Relaxed structures from a DFT study of interstitial C in Al2O3 (R-3c)

They can include metastable forms, forms that only their symmetry keeps from distorting, and reference structures, such as a clean host or a free molecule. Many lattices were held, and may come from another functional. Learned potentials proposed many of the starting structures, and made any amorphous part.

A supercell with the defect (76 Al, 1 C and 114 O atoms), relaxed in r2SCAN:
191
Lattice="4.7596 10.9917 -4.3321 7.1393 -9.6178 -4.3321 -11.8989 -1.374 -4.3321" pbc="T T T"
Al -0.012 0.112 -11.082
Al 0.081 -2.499 -10.673
Al -2.391 1.396 -10.59
Al 2.4 1.388 -10.588
C -0.865 -4.5 -9.988
O 1.715 -2.809 -9.796
O -0.734 -1.087 -9.797
O -0.728 1.342 -9.764
O -3.102 -5.391 -9.718
O -3.087 -2.866 -9.729
O 4.047 -1.256 -9.743
O -3.303 0.011 -9.748
O 1.473 0.034 -9.748
O 6.227 -0.003 -9.74
O 4.044 1.264 -9.744
O -3.119 2.87 -9.746
O 1.657 2.873 -9.748
O -0.931 4.14 -9.743
O -3.118 5.386 -9.747
O -0.612 -3.408 -9.304
Al 0.089 -5.712 -8.864
Al -4.775 -5.502 -8.903
Al -2.367 -1.355 -8.909
Al 2.396 -1.355 -8.907
Al 7.141 -1.376 -8.905
Al 4.766 2.748 -8.904
Al -4.767 2.752 -8.901
Al 0.003 2.78 -8.905
Al -2.386 6.863 -8.899
Al -4.763 -8.223 -8.435
Al 2.385 -4.126 -8.411
Al -4.761 0.001 -8.422
Al 0.004 0.031 -8.435
Al 4.771 0.001 -8.417
Al 9.515 0.035 -8.436
Al -2.388 4.124 -8.421
Al 2.385 4.123 -8.424
Al -4.741 8.256 -8.44
Al -2.465 -4.101 -8.332
O -3.83 -9.58 -7.596
O -1.649 -8.366 -7.571
O -6.416 -8.333 -7.59
O 0.733 -6.837 -7.56
O -4.036 -6.748 -7.577
O -6.228 -5.493 -7.583
O -1.462 -5.484 -7.566
O 3.312 -5.507 -7.573
O -4.075 -4.226 -7.554
O 5.491 -4.233 -7.58
O -6.415 -2.641 -7.579
O 3.113 -2.634 -7.58
O 7.867 -2.639 -7.595
O -3.851 -1.362 -7.575
O 0.911 -1.382 -7.605
O 5.691 -1.374 -7.577
O 10.459 -1.305 -7.603
O -6.413 -0.122 -7.586
O -1.647 -0.099 -7.588
O 3.112 -0.113 -7.583
O 7.878 -0.11 -7.574
O -4.03 1.488 -7.582
O 0.731 1.496 -7.585
O 5.494 1.484 -7.576
O 10.245 1.527 -7.602
O -6.228 2.748 -7.567
O 3.303 2.744 -7.587
O -1.46 2.757 -7.578
O 8.058 2.755 -7.577
O -4.038 4.014 -7.582
O 0.729 4.015 -7.585
O 5.491 4.008 -7.581
O -6.434 5.632 -7.55
O -1.655 5.605 -7.578
O 3.107 5.607 -7.582
O -3.838 6.87 -7.591
O 0.918 6.868 -7.578
O -1.652 8.128 -7.576
O -6.398 8.223 -7.621
O -4.028 9.73 -7.577
O 0.788 -4.298 -7.51
O -1.717 -2.615 -7.494
Al 9.525 -2.755 -6.856
Al 0 -2.771 -6.763
Al -7.146 -6.86 -6.738
Al -2.382 -6.867 -6.737
Al 2.394 -6.885 -6.726
Al -4.775 -2.727 -6.719
Al 4.765 -2.746 -6.74
Al -7.145 1.345 -6.739
Al -2.373 1.375 -6.742
Al 2.381 1.372 -6.744
Al 7.144 1.375 -6.735
Al -4.757 5.499 -6.725
Al -0.004 5.495 -6.74
Al 4.755 5.489 -6.742
Al -2.378 9.604 -6.729
Al 2.383 -9.625 -6.254
Al 4.759 -5.494 -6.262
Al -7.145 -1.397 -6.263
Al 2.377 -1.382 -6.261
Al -9.51 2.739 -6.261
Al -4.745 2.73 -6.26
Al -0.003 2.746 -6.261
Al 4.762 2.742 -6.26
Al -2.379 6.867 -6.253
Al 2.37 6.867 -6.262
Al 7.133 6.87 -6.257
Al -4.773 -5.489 -6.246
Al 0.007 -5.49 -6.233
Al -2.383 -1.371 -6.24
Al 7.156 -1.374 -6.246
O 4.032 -9.723 -5.416
O 1.659 -8.144 -5.408
O 6.412 -8.125 -5.423
O -0.917 -6.867 -5.411
O 3.841 -6.869 -5.415
O -3.114 -5.599 -5.414
O 1.656 -5.627 -5.397
O 6.408 -5.603 -5.417
O -5.5 -4.009 -5.405
O -0.732 -4.01 -5.407
O 4.031 -4.011 -5.415
O -8.067 -2.762 -5.42
O -3.317 -2.744 -5.397
O 1.458 -2.75 -5.416
O 6.225 -2.747 -5.415
O -10.245 -1.481 -5.43
O -5.495 -1.49 -5.411
O -0.725 -1.484 -5.411
O 4.033 -1.489 -5.418
O -7.868 0.047 -5.405
O -3.104 0.11 -5.413
O 1.65 0.105 -5.425
O 6.415 0.109 -5.414
O -5.669 1.347 -5.416
O -10.445 1.374 -5.422
O -0.918 1.372 -5.42
O 3.838 1.367 -5.423
O -7.874 2.485 -5.398
O -3.099 2.627 -5.417
O 1.648 2.628 -5.426
O 6.407 2.638 -5.409
O -5.428 4.204 -5.388
O -0.731 4.229 -5.417
O 4.035 4.222 -5.436
O -3.29 5.496 -5.41
O 1.447 5.488 -5.43
O 6.208 5.503 -5.404
O -0.73 6.757 -5.415
O 4.021 6.758 -5.413
O 1.653 8.356 -5.414
O 6.399 8.355 -5.413
O 3.837 9.632 -5.437
Al 4.763 -8.23 -4.576
Al -2.384 -4.118 -4.569
Al 2.378 -4.125 -4.574
Al -9.528 -0.001 -4.581
Al -4.747 -0.012 -4.571
Al 0 -0.003 -4.582
Al 4.76 -0.003 -4.578
Al -2.381 4.116 -4.574
Al 2.377 4.102 -4.596
Al 4.741 8.254 -4.61
Al 2.379 -6.87 -4.085
Al -4.764 -2.753 -4.083
Al -0.002 -2.746 -4.101
Al 4.753 -2.748 -4.092
Al -7.146 1.282 -4.091
Al -2.376 1.373 -4.094
Al 2.38 1.361 -4.097
Al -0.005 5.482 -4.1
Al 4.75 5.489 -4.093
O 3.103 -2.861 -3.251
O 0.729 -1.264 -3.254
O -1.458 0.002 -3.255
O 3.3 -0.014 -3.261
O 0.728 1.259 -3.259
O 3.106 2.828 -3.256
O -1.648 2.857 -3.252
O 0.911 4.114 -3.25
O 3.066 5.318 -3.343
O 3.103 -5.383 -3.244
O 0.916 -4.123 -3.247
O -1.652 -2.861 -3.249
O -4.026 -1.268 -3.247
O -6.207 -0.032 -3.241
O -4.025 1.254 -3.246
Al -2.375 -1.374 -2.415
Al 2.373 -1.376 -2.418
Al 0.001 2.746 -2.415
Al 0.002 0.009 -1.938
